Relaxed structures: Fm-3m Ag(100) on I-42m Cu2HgSiTe4(001)

9 cells of Ag(100) on 2 of Cu2HgSiTe4(001), with [01-1] along [110]; the film is strained by +0.0% and +0.0% in the plane and +0.0% along its normal. The learned potential PET-MAD placed the film on the substrate, for up to three pairs of terminations. DFT then relaxed up to 6 Å on each side of the interface, with the rest of the substrate held and the rest of the film rigid, and the same atoms of each slab alone.

The interface (Ag54Cu16Hg8Si8Te32), relaxed in r2SCAN+rVV10:
118
Lattice="6.1213 6.1213 0 -6.1213 6.1213 0 0 0 48" pbc="T T F"
Te -1.153 1.529 7.2
Te 1.196 4.625 7.201
Cu -3.062 6.167 7.172
Cu 3.059 6.167 7.172
Te -1.153 7.65 7.2
Te 1.196 10.746 7.201
Hg -3.069 9.167 8.698
Hg 3.053 9.167 8.698
Si -0.002 6.12 8.864
Si 6.12 6.12 8.864
Te -1.434 4.707 10.416
Te 4.687 4.707 10.416
Te -4.695 7.532 10.425
Te 1.426 7.532 10.425
Cu 0 3.061 11.769
Cu -3.061 6.121 11.769
Cu 3.061 6.121 11.769
Cu 0 9.182 11.769
Te -1.658 1.659 13.12
Te -4.463 4.463 13.12
Te 1.658 4.463 13.12
Te -1.659 7.78 13.12
Hg 0 0 14.718
Si -3.061 3.061 14.718
Si 3.061 3.061 14.718
Hg 0 6.121 14.718
Te 1.659 1.659 16.315
Te -1.659 4.463 16.315
Te 4.463 4.463 16.315
Te 1.658 7.78 16.315
Cu 0 3.061 17.666
Cu -3.061 6.121 17.666
Cu 3.061 6.121 17.666
Cu 0 9.182 17.666
Te -1.402 1.402 19.017
Te -4.719 4.719 19.017
Te 1.402 4.719 19.017
Te -1.402 7.523 19.017
Si 0 0 20.614
Hg -3.061 3.061 20.614
Hg 3.061 3.061 20.614
Si 0 6.121 20.614
Te 1.402 1.402 22.212
Te -1.402 4.719 22.212
Te 4.719 4.719 22.212
Te 1.402 7.523 22.212
Cu 0 3.061 23.563
Cu -3.061 6.121 23.563
Cu 3.061 6.121 23.563
Cu 0 9.182 23.563
Te -4.463 4.476 24.904
Te 1.623 4.459 24.889
Te -1.616 7.777 24.892
Te 4.448 7.777 24.894
Hg -0.013 0.015 26.512
Si -3.061 9.177 26.452
Si 3.054 9.184 26.522
Hg 0.002 6.118 26.573
Te 4.031 4.837 28.026
Te -4.024 7.382 28.01
Te -1.464 4.247 28.192
Te 1.496 7.96 28.214
Cu -0.064 2.191 28.957
Cu -0.002 9.911 28.977
Ag -0.035 12.172 30.604
Ag 1.988 1.999 30.747
Ag -2.123 6.032 30.675
Ag 2.027 6.032 30.686
Ag 4.059 8.072 30.687
Ag -2.067 10.086 30.744
Ag 1.979 10.122 30.708
Ag -0.008 4.071 30.804
Ag -0.086 7.994 30.796
Ag -0.05 1.952 32.726
Ag -2.111 3.999 32.733
Ag 2.025 4.015 32.743
Ag -4.14 6.032 32.714
Ag 4.056 6.045 32.715
Ag -2.109 8.06 32.739
Ag 2.023 8.069 32.731
Ag -0.038 10.123 32.724
Ag -0.046 6.036 32.763
Ag -0.042 3.996 34.772
Ag -2.092 6.037 34.788
Ag 2.003 6.035 34.789
Ag -4.129 8.079 34.781
Ag -0.046 8.076 34.772
Ag 4.045 8.077 34.785
Ag -2.079 10.115 34.782
Ag 1.988 10.117 34.785
Ag -0.043 12.159 34.767
Ag -0.044 1.955 36.838
Ag -2.084 3.996 36.838
Ag 1.997 3.996 36.838
Ag -4.125 6.036 36.838
Ag -0.044 6.036 36.838
Ag 4.037 6.036 36.838
Ag -2.084 8.077 36.838
Ag 1.997 8.077 36.838
Ag -0.044 10.117 36.838
Ag -0.047 3.995 38.886
Ag -2.087 6.035 38.886
Ag 1.994 6.035 38.886
Ag -4.128 8.075 38.886
Ag -0.047 8.075 38.886
Ag 4.034 8.075 38.886
Ag -2.087 10.116 38.886
Ag 1.994 10.116 38.886
Ag -0.047 12.156 38.886
Ag -0.048 1.956 40.895
Ag -2.088 3.996 40.895
Ag 1.993 3.996 40.895
Ag -4.128 6.036 40.895
Ag -0.047 6.036 40.895
Ag 4.033 6.036 40.895
Ag -2.088 8.077 40.895
Ag 1.993 8.077 40.895
Ag -0.047 10.117 40.895

The strained slab of Fm-3m Ag(100) alone (Ag54), relaxed in r2SCAN+rVV10:
54
Lattice="6.1213 6.1213 0 -6.1213 6.1213 0 0 0 24" pbc="T T F"
Ag -0.045 3.993 6.931
Ag -2.085 6.034 6.931
Ag 1.995 6.034 6.931
Ag -4.126 8.074 6.931
Ag -0.045 8.074 6.931
Ag 4.036 8.074 6.931
Ag -2.085 10.114 6.931
Ag 1.996 10.114 6.931
Ag -0.045 12.155 6.931
Ag -0.045 1.952 8.919
Ag -2.085 3.993 8.919
Ag 1.996 3.993 8.919
Ag -4.125 6.033 8.919
Ag -0.045 6.033 8.919
Ag 4.036 6.033 8.919
Ag -2.085 8.074 8.919
Ag 1.996 8.074 8.919
Ag -0.045 10.114 8.919
Ag -0.044 3.993 10.955
Ag -2.084 6.033 10.955
Ag 1.997 6.033 10.955
Ag -4.125 8.073 10.955
Ag -0.044 8.073 10.955
Ag 4.037 8.073 10.955
Ag -2.084 10.114 10.955
Ag 1.997 10.114 10.955
Ag -0.044 12.154 10.955
Ag -0.043 1.952 13.018
Ag -2.083 3.993 13.018
Ag 1.997 3.993 13.018
Ag -4.124 6.033 13.018
Ag -0.043 6.033 13.018
Ag 4.038 6.033 13.018
Ag -2.083 8.073 13.018
Ag 1.997 8.073 13.018
Ag -0.043 10.114 13.018
Ag -0.046 3.991 15.066
Ag -2.087 6.032 15.066
Ag 1.994 6.032 15.066
Ag -4.127 8.072 15.066
Ag -0.046 8.072 15.066
Ag 4.035 8.072 15.066
Ag -2.087 10.112 15.066
Ag 1.994 10.112 15.066
Ag -0.046 12.153 15.066
Ag -0.047 1.952 17.074
Ag -2.087 3.993 17.074
Ag 1.994 3.993 17.074
Ag -4.128 6.033 17.074
Ag -0.047 6.033 17.074
Ag 4.034 6.033 17.074
Ag -2.087 8.073 17.074
Ag 1.994 8.073 17.074
Ag -0.047 10.114 17.074
